Relaxed structures: P63/mmc Mg(0001) on P63mc GaN(11-20)

10 cells of Mg(0001) on 3 of GaN(11-20), with [1-100] along [1-100]; the film is strained by +1.3% and −1.0% in the plane and +0.1% along its normal. The learned potential PET-MAD placed the film on the substrate, for up to three pairs of terminations. DFT then relaxed up to 6 Å on each side of the interface, with the rest of the substrate held and the rest of the film rigid, and the same atoms of each slab alone.

The interface (Ga72Mg50N72), relaxed in r2SCAN+rVV10:
194
Lattice="0 5.512 0 -15.5482 0 0 0 0 44.8" pbc="T T F"
N -12.298 0.934 7.298
N -7.115 0.934 7.298
N -1.933 0.934 7.298
N -14.89 4.575 7.298
N -9.708 4.575 7.298
N -4.525 4.575 7.298
Ga -10.491 0.725 7.526
Ga -5.309 0.725 7.526
Ga -0.126 0.725 7.526
Ga -13.083 4.783 7.524
Ga -7.901 4.783 7.524
Ga -2.718 4.783 7.524
Ga -12.957 1.857 8.846
Ga -7.774 1.857 8.846
Ga -2.591 1.857 8.846
Ga -10.367 3.653 8.846
Ga -5.184 3.653 8.846
Ga -0.002 3.653 8.846
N -14.906 1.835 8.885
N -9.723 1.835 8.885
N -4.54 1.835 8.885
N -12.315 3.675 8.885
N -7.133 3.675 8.885
N -1.95 3.675 8.885
N -12.325 0.927 10.474
Ga -10.371 0.911 10.502
N -7.143 0.927 10.474
Ga -5.188 0.911 10.502
N -1.96 0.927 10.474
Ga -0.005 0.911 10.502
N -14.917 4.583 10.474
Ga -12.962 4.6 10.502
N -9.734 4.583 10.474
Ga -7.779 4.6 10.502
N -4.551 4.583 10.474
Ga -2.597 4.6 10.502
N -14.909 1.837 12.069
Ga -12.957 1.837 12.069
N -9.727 1.837 12.069
Ga -7.774 1.837 12.069
N -4.544 1.837 12.069
Ga -2.592 1.837 12.069
N -12.318 3.675 12.069
Ga -10.366 3.675 12.069
N -7.135 3.675 12.069
Ga -5.183 3.675 12.069
N -1.953 3.675 12.069
Ga 0 3.675 12.069
N -12.318 0.919 13.66
Ga -10.366 0.919 13.66
N -7.135 0.919 13.66
Ga -5.183 0.919 13.66
N -1.953 0.919 13.66
Ga 0 0.919 13.66
N -14.909 4.593 13.66
Ga -12.957 4.593 13.66
N -9.727 4.593 13.66
Ga -7.774 4.593 13.66
N -4.544 4.593 13.66
Ga -2.592 4.593 13.66
N -14.909 1.837 15.251
Ga -12.957 1.837 15.251
N -9.727 1.837 15.251
Ga -7.774 1.837 15.251
N -4.544 1.837 15.251
Ga -2.592 1.837 15.251
N -12.318 3.675 15.251
Ga -10.366 3.675 15.251
N -7.135 3.675 15.251
Ga -5.183 3.675 15.251
N -1.953 3.675 15.251
Ga 0 3.675 15.251
N -12.318 0.919 16.843
Ga -10.366 0.919 16.843
N -7.135 0.919 16.843
Ga -5.183 0.919 16.843
N -1.953 0.919 16.843
Ga 0 0.919 16.843
N -14.909 4.593 16.843
Ga -12.957 4.593 16.843
N -9.727 4.593 16.843
Ga -7.774 4.593 16.843
N -4.544 4.593 16.843
Ga -2.592 4.593 16.843
N -14.909 1.837 18.434
Ga -12.957 1.837 18.434
N -9.727 1.837 18.434
Ga -7.774 1.837 18.434
N -4.544 1.837 18.434
Ga -2.592 1.837 18.434
N -12.318 3.675 18.434
Ga -10.366 3.675 18.434
N -7.135 3.675 18.434
Ga -5.183 3.675 18.434
N -1.953 3.675 18.434
Ga 0 3.675 18.434
N -12.314 0.913 20.012
Ga -10.364 0.919 20.02
N -7.135 0.921 20.029
Ga -5.184 0.92 20.014
N -1.952 0.917 20.027
Ga -0.002 0.917 20.023
N -14.91 4.593 20.027
Ga -12.958 4.593 20.015
N -9.727 4.595 20.027
Ga -7.777 4.596 20.024
N -4.54 4.601 20.01
Ga -2.589 4.594 20.02
N -14.91 1.832 21.611
Ga -12.961 1.836 21.587
N -9.723 1.845 21.604
Ga -7.776 1.849 21.615
N -4.545 1.85 21.59
Ga -2.594 1.837 21.616
N -12.319 3.667 21.593
Ga -10.368 3.676 21.615
N -7.137 3.684 21.615
Ga -5.189 3.679 21.582
N -1.949 3.669 21.605
Ga -0.001 3.666 21.613
N -4.522 4.634 23.145
Ga -15.542 0.918 23.222
N -12.299 0.885 23.153
Ga -10.35 0.928 23.199
N -7.142 0.922 23.22
Ga -5.194 0.94 23.179
N -1.938 0.906 23.209
N -14.916 4.595 23.217
Ga -12.966 4.577 23.185
N -9.713 4.608 23.21
Ga -7.768 4.6 23.229
Ga -2.573 4.586 23.202
Ga -12.947 1.836 24.693
N -4.529 1.875 24.71
N -12.309 3.644 24.721
Ga -5.175 3.677 24.668
Ga -2.598 1.813 24.787
N -14.873 1.854 24.755
N -9.742 1.853 24.788
Ga -7.8 1.867 24.792
Ga -0.029 3.648 24.782
Ga -10.38 3.695 24.778
N -7.097 3.666 24.766
N -1.972 3.66 24.794
Mg -10.79 1.248 26.476
Mg -5.009 1.184 26.545
Mg -3.038 4.253 26.479
Mg -12.764 4.397 26.546
Mg -14.658 1.271 26.704
Mg -6.824 4.168 26.74
Mg -7.956 1.294 27.514
Mg -1.947 1.337 27.49
Mg -9.703 4.083 27.486
Mg -0.182 4.093 27.522
Mg -12.701 2.411 29.321
Mg -4.931 5.159 29.432
Mg -9.633 2.273 29.802
Mg -0.232 2.268 29.806
Mg -6.444 2.399 29.761
Mg -3.431 2.405 29.753
Mg -8.015 5.029 29.828
Mg -1.855 5.043 29.817
Mg -14.209 5.153 29.783
Mg -11.2 5.152 29.763
Mg -14.26 1.397 32.316
Mg -11.15 1.397 32.316
Mg -8.041 1.397 32.316
Mg -4.931 1.397 32.316
Mg -1.821 1.397 32.316
Mg -12.705 4.153 32.316
Mg -9.596 4.153 32.316
Mg -6.486 4.153 32.316
Mg -3.376 4.153 32.316
Mg -0.267 4.153 32.316
Mg -12.704 2.344 34.912
Mg -9.594 2.344 34.912
Mg -6.485 2.344 34.912
Mg -3.375 2.344 34.912
Mg -0.265 2.344 34.912
Mg -14.259 5.1 34.912
Mg -11.149 5.1 34.912
Mg -8.04 5.1 34.912
Mg -4.93 5.1 34.912
Mg -1.82 5.1 34.912
Mg -14.26 1.397 37.527
Mg -11.15 1.397 37.527
Mg -8.04 1.397 37.527
Mg -4.931 1.397 37.527
Mg -1.821 1.397 37.527
Mg -12.705 4.154 37.527
Mg -9.595 4.154 37.527
Mg -6.486 4.154 37.527
Mg -3.376 4.154 37.527
Mg -0.266 4.154 37.527

The strained slab of P63/mmc Mg(0001) alone (Mg50), relaxed in r2SCAN+rVV10:
50
Lattice="0 5.512 0 -15.5482 0 0 0 0 24" pbc="T T F"
Mg -14.269 1.402 6.793
Mg -11.16 1.403 6.795
Mg -8.05 1.402 6.792
Mg -4.939 1.4 6.794
Mg -1.83 1.4 6.792
Mg -12.713 4.159 6.794
Mg -9.603 4.158 6.791
Mg -6.494 4.157 6.794
Mg -3.384 4.156 6.792
Mg -0.277 4.156 6.792
Mg -12.712 2.354 9.409
Mg -9.603 2.357 9.406
Mg -6.493 2.354 9.406
Mg -3.382 2.353 9.407
Mg -0.273 2.356 9.406
Mg -14.268 5.111 9.405
Mg -11.157 5.111 9.405
Mg -8.047 5.112 9.405
Mg -4.938 5.109 9.409
Mg -1.829 5.111 9.406
Mg -14.269 1.397 11.998
Mg -11.159 1.397 11.998
Mg -8.049 1.397 11.998
Mg -4.94 1.397 11.998
Mg -1.83 1.397 11.998
Mg -12.714 4.153 11.998
Mg -9.604 4.153 11.998
Mg -6.495 4.153 11.998
Mg -3.385 4.153 11.998
Mg -0.275 4.153 11.998
Mg -12.713 2.344 14.594
Mg -9.603 2.344 14.594
Mg -6.493 2.344 14.594
Mg -3.384 2.344 14.594
Mg -0.274 2.344 14.594
Mg -14.268 5.1 14.594
Mg -11.158 5.1 14.594
Mg -8.048 5.1 14.594
Mg -4.939 5.1 14.594
Mg -1.829 5.1 14.594
Mg -14.268 1.398 17.209
Mg -11.159 1.398 17.209
Mg -8.049 1.398 17.209
Mg -4.939 1.398 17.209
Mg -1.83 1.398 17.209
Mg -12.713 4.154 17.209
Mg -9.604 4.154 17.209
Mg -6.494 4.154 17.209
Mg -3.385 4.154 17.209
Mg -0.275 4.154 17.209
